Relaxed point defects in Zr2Tb4N5 (R-3m)

Each is one defect in a periodic cell, named by the atoms that it adds and removes. Nearby atoms may have rearranged, and its site needn't be the most stable one. Unless it was free, the lattice is the bulk crystal's, which may come from another functional.

O in place of one N atom (N44OTb36Zr18, net moment 1.6 μB), relaxed in r2SCAN:
99
Lattice="-3.4141 3.9422 16.6628 -8.5352 -4.9278 16.6628 -1.707 -0.9856 33.3255" pbc="T T T"
N -1.706 -0.985 5.818
Zr -3.413 -1.971 6.976
Zr -1.707 0.988 6.978
N -1.704 -0.984 10.857
Tb -3.411 -1.969 12.395
Tb -1.701 0.985 12.393
N -5.13 -2.961 13.8
N -3.411 0.016 13.8
Tb -6.803 -3.928 15.211
Tb -5.119 -0.984 15.235
Tb -1.704 -0.984 15.236
Tb -3.412 1.947 15.211
O -8.531 -4.926 16.664
N -6.835 -1.985 16.663
N -3.412 -1.97 16.664
N -5.109 1.003 16.663
Tb -5.118 -2.955 18.092
Tb -3.412 0.001 18.092
N -6.835 -3.946 19.532
N -5.12 -0.984 19.547
N -1.704 -0.984 19.547
N -3.412 1.983 19.532
Tb -8.534 -4.927 20.929
Tb -6.823 -1.968 20.933
Tb -3.412 -1.97 20.93
Tb -5.119 0.983 20.935
N -8.534 -2.957 22.481
N -5.124 -2.959 22.479
N -6.829 0.001 22.47
N -3.414 0.004 22.479
Zr -6.826 -3.941 23.64
Zr -8.535 -0.986 23.637
Zr -5.118 -0.987 23.643
Zr -1.709 -0.987 23.644
Zr -3.412 1.97 23.641
Zr -8.528 -4.924 26.349
Zr -6.822 -1.972 26.348
Zr -3.411 -1.969 26.348
Zr -5.116 0.988 26.351
N -8.536 -2.952 27.511
N -5.116 -2.954 27.511
N -6.827 0.005 27.519
N -3.409 0.003 27.511
Tb -6.825 -3.94 29.061
Tb -8.529 -0.986 29.056
Tb -5.121 -0.986 29.055
Tb -1.705 -0.984 29.06
Tb -3.412 1.976 29.056
N -8.533 -4.926 30.443
N -6.825 -1.968 30.443
N -10.248 -1.964 30.458
N -3.402 -1.964 30.457
N -5.106 0.981 30.463
Tb -8.532 -2.956 31.898
Tb -5.119 -2.955 31.898
Tb -6.826 0.001 31.898
Tb -3.434 0.014 31.874
N -10.249 -3.925 33.327
N -6.826 -3.941 33.326
N -8.551 -0.984 33.326
N -5.1 -0.984 33.326
Tb -8.533 -4.927 34.754
Tb -10.217 -1.983 34.778
Tb -6.826 -1.97 34.754
Tb -3.434 -1.983 34.779
Tb -5.12 0.987 34.755
N -8.545 -2.948 36.19
N -5.107 -2.949 36.19
N -6.827 0 36.209
N -3.403 -0.004 36.195
Tb -10.241 -3.946 37.597
Tb -6.826 -3.941 37.594
Tb -8.53 -0.983 37.596
Tb -5.123 -0.983 37.598
N -8.53 -4.925 39.133
N -10.242 -1.97 39.144
N -6.827 -1.973 39.133
N -5.118 0.983 39.142
Zr -8.535 -2.957 40.3
Zr -6.828 0.004 40.306
Zr -10.238 -3.939 43.014
Zr -6.822 -3.939 43.016
Zr -8.533 -0.98 43.01
Zr -5.117 -0.983 43.014
N -8.532 -4.926 44.172
N -10.239 -1.974 44.174
N -6.823 -1.972 44.182
N -5.116 0.989 44.173
Tb -8.532 -2.951 45.718
Tb -6.828 0 45.718
N -10.239 -3.951 47.121
N -8.531 -0.984 47.106
Tb -10.24 -1.969 48.561
N -11.937 -2.971 49.989
Tb -10.24 -3.915 51.441
Tb -8.533 -0.984 51.417
N -10.24 -1.984 52.853
Tb -11.951 -2.954 54.26
Zr -11.944 -2.954 59.677
